Relaxed structures: amorphous Ge36As19Se38.7Te6.3

A learned potential made each cell by melting and quenching, and set its density. DFT then relaxed only the atoms.

A cell of the glass (As16Ge29Se31Te5), relaxed in r2SCAN-D3:
81
Lattice="13.1862 0 0 0 13.1862 0 0 0 13.1862" pbc="T T T"
Te 4.298 12.517 0.038
Se 6.031 6.279 0.537
Ge 11.858 1.33 0.838
Se 7.895 2.084 0.776
Se 0.163 5.654 0.77
Ge 5.935 8.664 0.974
Ge 0.182 8.042 1.122
Ge 7.406 12.921 1.141
Se 1.134 11.724 2.038
Ge 2.749 3.596 2.088
Se 7.76 9.268 2.462
Ge 5.184 5.445 2.576
Se 2.875 5.932 2.563
Se 4.186 9.138 2.595
Ge 3.54 11.878 2.581
Se 5.001 3.06 2.663
Ge 8.451 6.821 2.867
Se 9.431 12.383 2.927
Ge 11.457 0.568 3.23
Ge 11.197 9.409 3.304
Se 0.988 2.69 3.383
Se 0.304 8.421 3.414
Se 9.736 3.867 3.916
Ge 11.573 5.599 3.979
Ge 7.869 0.765 4.128
Ge 0.129 12.28 4.128
Se 6.341 6.385 4.428
Ge 6.019 9.032 4.367
Se 10.028 7.596 4.648
Se 6.327 12.182 4.947
Ge 10.896 2.201 5.067
Se 11.731 10.767 5.437
As 1.338 5.642 5.629
As 1.706 3.121 5.705
As 1.858 13.084 5.733
As 5.262 0.738 6.231
Se 9.351 0.607 6.312
As 3.115 10.997 6.265
As 12.192 5.39 6.47
As 12.579 2.986 6.744
As 5.069 4.133 6.82
As 7.513 4.069 6.938
As 12.542 9.103 7.166
Ge 7.401 1.659 7.343
Se 2.206 6.499 7.659
Ge 4.735 6.551 7.695
Se 8.901 6.796 7.834
Ge 1.239 10.593 7.831
As 0.527 12.964 7.885
As 4.431 12.293 7.98
Se 7.288 10.305 8.386
Ge 4.673 3.6 9.137
Se 10.209 3.632 9.069
As 8.115 4.926 9.206
Ge 2.541 0.25 9.28
Se 2.479 2.676 9.258
Ge 8.775 8.69 9.269
Te 11.234 9.823 9.316
As 7.503 0.834 9.66
Se 2.453 9.778 9.721
Se 4.668 5.748 10.138
Te 0.121 6.069 10.19
Ge 6.282 11.65 10.208
As 11.665 0.175 10.443
Ge 9.702 1.733 10.465
Se 6.205 2.563 10.699
Se 12.813 2.275 10.838
Se 8.108 7.891 11.393
As 0.927 10.333 11.498
Ge 6.284 9.525 11.814
Ge 2.097 12.609 11.789
Ge 2.072 5.935 12.102
Ge 11.732 6.251 12.237
Te 8.275 11.344 12.293
Se 11.468 12.488 12.734
Ge 0.832 1.428 12.757
Ge 9.941 2.51 12.831
Te 9.516 5.075 12.824
Se 2.544 3.173 12.889
Se 2.093 8.82 13.004
Se 11.324 8.501 13.183

A cell of the glass (As14Ge28Se30Te5), relaxed in r2SCAN-D3:
77
Lattice="12.9769 0 0 0 12.9769 0 0 0 12.9769" pbc="T T T"
Ge 5.341 4.378 0.004
Se 5.334 12.362 0.22
Se 11.081 9.107 0.279
Se 1.798 1.349 0.534
Ge 9.112 10.405 0.604
Ge 4.621 10.171 0.784
Se 4.762 6.536 1.12
Te 8.808 5.971 1.335
As 8.716 0.68 1.449
Ge 1.445 5.371 1.355
As 6.976 9.595 1.735
Se 4.911 2.925 1.808
Se 12.367 4.366 1.957
Se 1.389 7.661 2.108
Ge 6.781 7.202 2.356
Ge 3.615 4.806 2.622
As 9.745 11.703 2.557
Ge 1.607 0.46 2.725
As 1.608 10.968 2.737
Se 9.211 2.571 2.795
As 6.573 0.157 2.926
Se 3.932 10.559 3.245
Se 12.311 0.826 3.497
As 12.42 7.877 3.501
As 7.629 11.004 3.703
Ge 12.309 5.515 4.086
Se 3.022 1.266 4.464
Ge 7.611 1.916 4.467
Se 6.246 7.132 4.655
Ge 4.77 12.559 4.657
Ge 4.754 5.225 4.868
Se 1.244 4.347 4.974
Se 1.346 11.005 5.167
Se 10.325 5.059 5.325
Ge 12.328 12.384 5.402
Se 6.051 3.407 5.712
Se 10.612 10.786 5.747
Se 2.736 8.037 5.753
Ge 0.347 8.69 5.801
As 9.421 1.139 5.942
As 11.205 2.908 6.263
Ge 2.661 5.764 6.278
Se 4.88 11.866 7.156
Se 12.45 0.418 7.51
Ge 2.403 12.428 7.799
Ge 5.43 1.324 7.856
As 12.527 6.762 7.86
Se 2.864 1.944 8.025
Se 8.521 0.475 8.072
Se 8.236 9.83 8.062
Ge 10.355 11.241 8.198
Se 8.577 6.247 8.39
As 1.649 5.544 8.634
As 10.852 3.091 8.709
Ge 8.345 2.821 9.038
Ge 10.784 5.495 9.084
Te 12.39 9.064 9.111
Te 4.859 5.479 9.292
As 2.976 7.565 9.33
Ge 0.093 2.066 9.819
Ge 8.556 9.434 10.309
Se 5.55 1.286 10.43
Ge 7.28 6.161 10.393
Te 2.572 11.476 10.449
Ge 3.036 1.651 10.522
Ge 5.38 11.751 10.752
Ge 10.697 8.369 11.024
Se 12.016 0.342 11.051
Ge 3.634 4.082 11.235
Se 6.711 8.295 11.289
Se 10.85 6.014 11.39
Se 8.644 11.514 11.506
Se 2.338 7.645 11.601
Te 9.082 2.613 11.686
As 1.576 5.37 11.791
Ge 7.702 4.662 12.349
Ge 0.77 12.263 12.505

A cell of the glass (As16Ge29Se31Te5), relaxed in r2SCAN-D3:
81
Lattice="13.1862 0 0 0 13.1862 0 0 0 13.1862" pbc="T T T"
Ge 5.408 0.595 0.003
Ge 3.652 2.497 0.015
Se 4.119 11.748 0.149
Ge 8.064 2.541 0.853
As 7.16 4.926 0.983
As 10.574 7.116 0.981
As 8.218 8.067 1.149
Ge 1.019 8.881 1.149
Se 8.428 10.549 1.149
Ge 10.89 10.808 1.068
Se 1.766 1.167 1.621
Te 10.567 2.122 1.704
Te 0.28 5.129 1.689
Se 6.956 0.72 1.861
Ge 4.095 6.991 1.99
Ge 2.975 12.276 2.161
Se 11.79 8.843 2.294
As 5.405 4.909 2.718
As 1.753 7.001 2.722
Ge 11.609 12.873 2.724
Se 9.946 5.757 2.886
Se 1.451 10.626 2.879
As 8.674 7.698 3.571
Se 4.94 8.513 3.647
As 0.881 2.148 3.701
Se 4.706 12.727 3.762
Ge 6.463 6.744 4.075
Se 2.787 3.456 4.448
Te 9.936 11.856 4.463
Se 7.153 3.228 4.798
Se 0.962 0.087 4.977
As 7.003 0.972 5.507
Se 12.788 7.128 5.463
Ge 1.593 8.732 5.483
Se 4.366 11.244 5.539
Se 10.873 2.418 5.837
Ge 9.412 0.607 6.209
Se 6.1 6.496 6.466
Ge 2.672 3.073 6.768
Se 8.793 9.649 6.86
Ge 1.853 0.795 7.059
Ge 6.979 4.145 7.085
Se 9.68 5.897 7.054
Se 0.509 10.455 7.071
Ge 3.971 12.754 7.328
Ge 0.343 6.539 7.556
Ge 8.127 7.557 7.575
Se 2.576 7.484 7.741
As 5.889 1.088 7.824
Se 0.708 4.149 7.949
As 4.749 3.295 8.027
Ge 11.716 2.552 8.18
Ge 7.466 11.263 8.218
As 0.008 0.393 8.541
Ge 2.071 9.738 8.615
Te 9.662 12.891 8.707
Se 4.041 11.035 9.006
Ge 10.595 5.255 9.273
Se 12.117 7.386 9.335
Se 5.248 7.098 9.66
Ge 7.562 7.624 9.987
Ge 12.479 11.044 10.437
As 7.244 4.172 10.513
Se 7.263 10.043 10.524
Ge 0.802 1.204 10.685
Se 3.086 1.692 10.879
Se 1.496 9.63 10.953
As 6.711 0.339 11.139
Se 2.184 5.841 11.103
As 8.912 5.939 11.15
Te 12.304 3.125 11.465
As 8.323 2.155 11.567
Ge 0.205 7.566 11.639
Ge 4.443 6.408 11.755
Ge 8.691 11.728 11.764
Se 11.055 9.74 12.056
Se 0.032 12.682 12.248
Ge 10.915 0.95 12.346
As 5.595 4.281 12.364
Ge 1.49 4.051 12.777
Se 4.566 8.261 13.182

A cell of the glass (As14Ge28Se30Te5), relaxed in r2SCAN-D3:
77
Lattice="12.9769 0 0 0 12.9769 0 0 0 12.9769" pbc="T T T"
Se 8.609 7.648 0.012
Ge 1.62 12.187 0.14
Se 1.274 8.378 0.153
Ge 4.555 4.054 0.47
Ge 7.544 5.581 0.551
Ge 10.485 6.407 0.806
Se 11.326 1.314 1.26
Se 6.433 0.692 1.524
Se 9.395 4.449 1.524
Ge 4.26 7.846 1.529
Se 3.211 11.258 1.704
Ge 0.068 12.854 1.98
Se 5.743 5.755 2.147
Ge 0.795 7.035 2.064
Ge 3.855 0.746 2.233
Se 1.352 4.745 2.164
Se 5.751 9.573 2.383
Se 11.509 7.34 2.704
Ge 8.51 0.08 2.965
Te 9.297 10.299 3.134
As 7.479 8.313 3.39
Se 12.626 10.98 3.42
Se 1.108 1.388 3.473
Se 2.285 8.056 3.636
Ge 2.138 10.628 3.965
Se 8.132 3.778 4.734
Se 5.16 11.991 4.821
As 4.424 2.436 5.019
As 7.574 12.869 5.281
Ge 0.075 0.073 5.449
Ge 10.335 0.391 5.541
Se 4.284 4.771 5.511
Ge 9.443 9.554 5.708
Ge 6.741 2.139 5.793
Se 11.825 4.647 5.858
Se 11.343 8.183 5.894
Te 7.048 8.681 5.997
Ge 9.599 4.048 6.542
As 3.28 1.438 6.991
Ge 12.613 2.497 6.993
Se 10.262 11.358 7.114
Ge 4.711 12.367 7.084
As 1.328 8.84 7.367
Se 10.149 1.907 7.591
Ge 11.378 6.488 7.77
Ge 3.873 4.833 7.857
As 1.498 5.449 7.937
As 0.567 11.051 7.932
Se 9.016 5.653 8.102
As 3.941 10.256 8.202
As 6.75 2.474 8.266
As 6.724 0.048 8.491
Se 5.217 6.591 8.701
As 4.327 2.621 8.845
Te 0.649 3.407 9.299
Ge 1.515 7.485 9.319
Se 7.829 9.56 9.286
Ge 8.905 11.78 9.259
As 2.53 11.956 9.307
Ge 5.679 10.278 10.032
Ge 12.705 10.844 10.214
Ge 3.723 7.213 10.472
Se 12.072 0.161 10.597
As 5.515 12.672 10.681
Se 11.142 9.164 10.831
Ge 12.942 7.632 11.261
As 1.911 10.581 11.27
Se 8.826 1.936 11.62
Te 6.489 4.332 11.595
Se 3.016 5.167 11.778
Se 5.129 8.704 11.791
Se 11.785 5.633 11.892
Ge 7.324 0.186 12.319
Ge 10.42 0.327 12.279
Se 8.995 11.418 12.621
Te 2.834 1.46 12.706
Ge 0.925 3.959 12.827

A cell of the glass (As16Ge29Se32Te5), relaxed in r2SCAN-D3:
82
Lattice="13.2459 0 0 0 13.2459 0 0 0 13.2459" pbc="T T T"
Ge 11.96 8.564 0.004
Ge 8.617 3.096 0.137
Se 3.783 11.475 0.488
Se 4.419 1.816 0.853
Se 7.968 0.944 0.975
As 1.423 11.007 0.986
Ge 11.423 4.62 1.087
Ge 2.064 1.644 1.227
Se 5.929 5.632 1.24
Te 2.167 7.242 1.601
Ge 4.734 7.655 1.597
Se 11.612 10.315 1.769
As 12.03 0.457 1.892
Ge 8.136 6.412 2.014
Se 9.181 4.173 2.332
As 1.093 12.995 2.497
Ge 12.353 2.82 2.618
Se 1.449 3.471 2.562
As 1.972 9.515 2.916
Ge 7.829 8.87 2.989
Ge 8.593 0.588 3.282
Te 12.013 6.857 3.647
Ge 12.843 9.327 3.558
Se 5.484 8.369 3.831
As 10.799 12.866 3.831
Se 6.97 12.144 3.867
Se 4.824 2.137 4.573
Ge 5.88 5.889 4.63
Se 11.772 3.208 4.892
Te 3.375 12.017 4.903
Se 3.474 5.761 5.036
Se 8.867 8.978 5.307
As 8.25 1.89 5.353
Ge 10.648 1.241 5.735
Ge 10.709 7.351 5.826
As 12.584 10.611 5.759
Ge 3.603 3.601 5.911
As 7.341 12.934 6.149
Ge 4.878 0.42 6.336
Se 9.719 5.257 6.326
Se 1.585 2.485 6.408
Ge 1.732 10.953 6.598
Se 5.612 10.161 6.799
Se 0.177 5.666 6.915
Ge 7.368 8.677 7.246
Se 6.32 6.505 7.422
As 11.72 9.003 7.43
Te 2.719 8.745 7.764
Ge 11.642 0.335 8.02
Se 4.76 3.636 8.034
Ge 0.384 7.608 8.221
Ge 1.014 3.887 8.325
Ge 8.453 5.65 8.29
As 3.54 1.339 8.4
Se 1.66 12.421 8.437
As 5.405 11.428 8.896
Se 12.419 2.529 9.233
Ge 3.102 5.2 9.229
As 8.608 9.349 9.226
Se 8.583 3.438 9.362
Te 9.445 0.051 9.5
Ge 3.042 10.665 9.861
As 9.408 7.134 9.952
Ge 10.899 4.226 10.346
As 12.285 10.511 10.324
Se 4.899 0.811 10.413
Ge 6.442 9.759 10.38
Se 0.137 7.03 10.496
Se 4.548 8.308 11.084
Ge 7.084 4.035 11.435
Se 12.975 12.524 11.37
Se 3.778 4.615 11.476
As 0.701 9.171 11.534
As 7.629 6.588 11.594
Ge 3.651 2.265 11.876
Se 10.382 10.038 11.852
Ge 10.567 12.766 12.021
Se 1.323 1.904 12.209
Se 10.921 2.811 12.493
Se 7.012 10.463 12.606
Se 9.352 6.892 13.244
Ge 4.913 9.481 13.15

A cell of the glass (As14Ge28Se30Te5), relaxed in r2SCAN-D3:
77
Lattice="12.9769 0 0 0 12.9769 0 0 0 12.9769" pbc="T T T"
Se 3.01 9.501 0.004
Ge 10.381 5.805 0.162
As 5.211 4.457 0.364
Se 9.68 11.264 0.54
Se 1.054 1.514 0.575
Te 6.811 8.073 0.838
Ge 10.243 8.552 0.754
Ge 11.488 2.05 1.063
Ge 4.262 0.596 1.224
Se 8.471 4.959 1.448
Se 3.063 4.688 1.545
Se 6.055 11.674 1.461
Se 12.244 5.275 1.66
Ge 5.967 2.506 1.799
As 8.539 2.56 1.881
Ge 11.166 12.628 1.943
Se 0.18 11.365 2.511
Ge 6.823 9.75 2.886
Ge 1.504 2.66 3.088
As 3.966 7.467 3.137
Se 10.438 8.482 3.291
Se 3.136 0.612 3.501
Te 1.731 8.396 3.655
Ge 11.483 4.5 3.823
Ge 9.035 10.262 4.002
Se 12.029 2.185 4.061
As 5.869 3.485 4.093
As 10.098 12.476 4.181
As 8.292 2.787 4.377
As 9.175 5.143 4.375
Se 5.385 8.854 4.506
Se 6.692 12.723 4.635
Ge 12.331 11.509 4.764
Ge 4.947 1.366 4.928
Se 12.637 5.544 5.618
Ge 1.562 3.962 5.676
Se 0.842 12.813 6.118
Te 3.635 5.703 6.21
Se 12.293 9.634 6.25
Ge 1.741 7.721 6.304
Se 8.508 10.1 6.391
As 6.323 11.199 6.502
Ge 9.481 5.047 6.943
Se 3.171 9.631 7.12
Se 7.077 5.635 7.153
Te 4.175 0.956 7.382
Ge 11.848 1.781 7.572
Ge 0.865 10.933 7.715
Se 1.09 3.165 7.978
As 6.609 0.204 8.053
Se 9.693 3.008 8.247
Ge 6.245 3.765 8.727
Se 10.283 6.517 8.683
As 0.692 7.346 8.671
Ge 4.05 5.219 8.848
Ge 1.612 5.153 9.302
Ge 7.725 6.932 9.264
Ge 2.728 8.635 9.281
As 11.838 11.587 9.638
Se 9.445 11.288 9.795
Se 4.62 7.287 9.899
As 12.364 0.986 10.014
Ge 5.688 12.415 10.235
Ge 9.882 4.292 10.48
Se 3.325 12.702 10.622
Se 6.261 10.178 10.658
Se 7.42 4.806 10.76
Ge 2.244 10.524 10.921
Se 0.508 4.718 11.396
As 10.616 1.73 11.526
Se 4.151 3.099 11.578
Ge 9.131 12.765 11.611
Se 6.948 0.854 11.749
As 12.952 11.107 11.854
Te 12.684 8.599 12.443
Ge 2.069 3.487 12.683
Ge 5.336 9.959 12.856
